Relaxed structures from a DFT study of one K atom on free-standing monolayer 1T-HfSe2 with one Se vacancy in the upper face

They can include metastable forms and reference structures, such as a clean host or a free molecule. Learned potentials proposed many of the starting structures, and made any amorphous part.

A slab (Hf16KSe31, net moment 1 μB), relaxed in r2SCAN+rVV10:
48
Lattice="15.019 0 0 -7.5095 13.0068 0 0 0 17" pbc="T T F"
Se 3.953 2.249 5.738
Se 11.131 2.244 5.72
Se 7.538 8.459 5.739
Se 0.034 2.085 5.937
Se 7.533 2.179 5.899
Se -1.845 5.408 5.893
Se 1.935 5.415 5.883
Se 5.665 5.4 5.917
Se 9.388 5.391 5.893
Se -3.721 8.637 5.888
Se 0.036 8.649 5.878
Se 3.788 8.622 5.887
Se -5.666 11.943 5.938
Se -1.832 11.91 5.885
Se 1.904 11.902 5.893
Se 5.719 11.935 5.935
Hf 2.211 1.225 7.178
Hf 12.89 1.231 7.15
Hf 7.557 10.48 7.18
Hf 9.323 1.047 7.441
Hf 0.073 4.364 7.408
Hf 11.263 4.41 7.439
Hf -1.834 7.582 7.44
Hf -3.702 10.809 7.421
Hf 0.027 10.803 7.439
Hf 3.767 10.763 7.409
Hf 5.738 1.056 7.484
Hf 7.508 4.337 7.511
Hf 3.821 4.382 7.507
Hf 5.626 7.507 7.506
Hf 9.464 7.506 7.483
Hf 1.904 7.572 7.462
Se 3.719 0.016 8.94
Se 1.903 3.144 8.934
Se -1.816 3.151 8.932
Se 5.739 9.788 8.934
Se 9.357 9.778 8.943
Se 3.874 13.005 8.929
Se 9.416 3.236 9.013
Se 0.032 6.46 9.022
Se -1.858 9.745 9.009
Se 1.932 9.75 9.026
Se 5.667 3.227 9.058
Se -3.699 6.473 9.082
Se 3.787 6.487 9.104
Se 7.549 6.488 9.055
Se 0.055 12.979 9.083
K 11.293 2.151 11.28

A slab (Hf16KSe31, net moment 1 μB), relaxed in r2SCAN+rVV10:
48
Lattice="15.019 0 0 -7.5095 13.0068 0 0 0 17" pbc="T T F"
Se 3.919 2.263 5.737
Se 11.094 2.263 5.717
Se 7.506 8.481 5.723
Se 0.005 2.098 5.919
Se 7.491 2.196 5.913
Se -1.89 5.421 5.879
Se 1.89 5.405 5.863
Se 5.649 5.39 5.903
Se 9.358 5.404 5.901
Se 3.758 8.636 5.863
Se -3.763 8.658 5.888
Se -0.001 8.667 5.855
Se -1.887 11.946 5.865
Se 1.852 11.944 5.853
Se -5.692 11.963 5.919
Se 5.7 11.964 5.904
Hf 12.865 1.274 7.146
Hf 2.166 1.259 7.177
Hf 7.528 10.509 7.154
Hf 3.72 10.82 7.314
Hf 0.003 4.354 7.418
Hf -1.87 7.594 7.417
Hf 1.864 7.551 7.403
Hf -3.739 10.831 7.418
Hf -0.038 10.846 7.396
Hf 5.696 1.085 7.496
Hf 9.292 1.098 7.461
Hf 7.502 4.333 7.539
Hf 3.787 4.396 7.493
Hf 11.229 4.412 7.472
Hf 5.594 7.496 7.462
Hf 9.429 7.519 7.474
Se 3.675 0.036 8.93
Se 11.346 0.03 8.897
Se 1.867 3.169 8.939
Se 13.147 3.163 8.929
Se 5.693 9.817 8.907
Se 9.311 9.811 8.932
Se 9.4 3.242 9.04
Se 0.002 6.491 8.99
Se 7.506 6.524 9.036
Se -1.887 9.77 8.996
Se 1.889 9.767 8.97
Se 5.624 3.25 9.068
Se -3.74 6.518 9.075
Se 3.742 6.532 9.078
Se 0.014 12.991 9.076
K 3.755 10.851 11.283

A slab (Hf16KSe31, net moment 1 μB), relaxed in r2SCAN+rVV10:
48
Lattice="15.019 0 0 -7.5095 13.0068 0 0 0 17" pbc="T T F"
Se -0.006 2.174 6.195
Se 3.913 2.264 6.212
Se 11.104 2.261 6.213
Se 7.506 8.485 6.21
Se -5.635 11.925 6.189
Se 5.625 11.925 6.194
Se -1.92 5.42 6.317
Se 1.916 5.424 6.329
Se -3.778 8.629 6.326
Se 3.77 8.634 6.328
Se 0.002 8.67 6.323
Se -1.853 11.965 6.325
Se 1.855 11.96 6.316
Se 7.509 2.203 6.415
Se 5.663 5.401 6.395
Se 9.357 5.401 6.414
Hf 2.046 1.194 7.507
Hf 12.967 1.186 7.51
Hf 7.5 10.637 7.507
Hf -0.001 4.368 7.819
Hf -3.724 10.822 7.803
Hf 3.726 10.824 7.816
Hf 5.674 1.086 7.948
Hf 9.343 1.084 7.949
Hf 3.78 4.377 7.944
Hf 11.242 4.374 7.949
Hf 5.609 7.544 7.942
Hf 9.406 7.549 7.947
Hf -1.872 7.592 7.875
Hf 1.877 7.587 7.88
Hf -0.002 10.832 7.875
Hf 7.505 4.338 8.046
Se 3.588 0.017 9.323
Se 11.423 0.022 9.331
Se 1.809 3.099 9.344
Se 13.201 3.104 9.333
Se 5.73 9.891 9.342
Se 9.289 9.891 9.323
Se -0.004 6.472 9.426
Se -1.913 9.776 9.436
Se 1.904 9.776 9.425
Se 5.592 3.232 9.531
Se 9.418 3.234 9.543
Se -3.741 6.521 9.515
Se 3.725 6.522 9.515
Se 7.507 6.549 9.529
Se -0.007 12.987 9.514
K -7.497 12.993 10.811

A slab (Hf16KSe31, net moment 1 μB), relaxed in r2SCAN+rVV10:
48
Lattice="15.019 0 0 -7.5095 13.0068 0 0 0 17" pbc="T T F"
K 7.515 10.928 5.706
Se 3.919 2.261 7.93
Se 11.096 2.262 7.926
Se 7.508 8.512 7.985
Se -0.001 2.084 8.117
Se 7.508 2.184 8.116
Se -1.894 5.426 8.052
Se 1.893 5.428 8.057
Se 5.656 5.42 8.1
Se 9.361 5.421 8.108
Se -3.774 8.666 8.099
Se 0 8.671 8.053
Se 3.769 8.665 8.098
Se -1.882 11.93 8.094
Se 1.88 11.926 8.088
Se -5.716 11.939 8.199
Se 5.71 11.938 8.198
Hf 2.167 1.292 9.394
Hf 12.847 1.288 9.387
Hf 7.503 10.472 9.535
Hf 0 4.367 9.594
Hf -1.862 7.58 9.619
Hf 1.861 7.58 9.622
Hf 0 10.83 9.628
Hf 5.706 1.085 9.696
Hf 9.309 1.082 9.696
Hf 7.507 4.336 9.735
Hf 3.789 4.418 9.674
Hf 11.23 4.417 9.675
Hf 5.562 7.505 9.719
Hf 9.451 7.507 9.721
Hf -3.698 10.808 9.667
Hf 3.698 10.808 9.668
Se 3.668 0.044 11.127
Se 11.345 0.047 11.126
Se 1.861 3.192 11.134
Se 13.151 3.19 11.125
Se 5.615 3.257 11.241
Se 9.4 3.257 11.244
Se -0.004 6.483 11.183
Se 7.507 6.515 11.242
Se -1.873 9.75 11.223
Se 1.866 9.751 11.218
Se 5.653 9.786 11.208
Se 9.359 9.786 11.199
Se -3.722 6.512 11.294
Se 3.712 6.514 11.294
Se -0.004 12.998 11.283

A slab (Hf16KSe31, net moment 1 μB), relaxed in r2SCAN+rVV10:
48
Lattice="15.019 0 0 -7.5095 13.0068 0 0 0 17" pbc="T T F"
K 0.007 0.001 5.735
Se 3.913 2.258 7.919
Se 11.101 2.261 7.911
Se 7.51 8.483 7.915
Se -1.886 5.42 8.048
Se 0.002 8.668 8.03
Se 1.872 11.931 8.048
Se -0.001 2.111 8.13
Se 7.507 2.186 8.093
Se 1.887 5.421 8.056
Se 5.652 5.406 8.075
Se 9.368 5.407 8.087
Se -3.764 8.659 8.065
Se 3.759 8.659 8.059
Se -1.874 11.935 8.061
Se -5.688 11.956 8.131
Se 5.682 11.954 8.126
Hf 2.183 1.277 9.402
Hf 12.827 1.269 9.386
Hf 7.5 10.474 9.394
Hf 0.001 4.401 9.621
Hf -1.87 7.588 9.598
Hf 1.87 7.59 9.599
Hf -3.692 10.802 9.62
Hf 0.002 10.83 9.597
Hf 3.696 10.805 9.618
Hf 5.714 1.079 9.675
Hf 9.301 1.074 9.671
Hf 7.509 4.334 9.715
Hf 3.792 4.419 9.667
Hf 11.231 4.416 9.669
Hf 5.578 7.511 9.665
Hf 9.433 7.514 9.671
Se 3.682 0.025 11.112
Se 11.329 0.029 11.109
Se 1.86 3.187 11.13
Se 13.15 3.182 11.115
Se 5.682 9.807 11.123
Se 9.328 9.807 11.111
Se 9.394 3.249 11.226
Se 5.618 3.251 11.22
Se -0.004 6.509 11.182
Se 7.505 6.518 11.214
Se -1.881 9.759 11.195
Se 1.873 9.759 11.184
Se -3.741 6.521 11.265
Se 3.726 6.524 11.264
Se -0.006 12.99 11.265
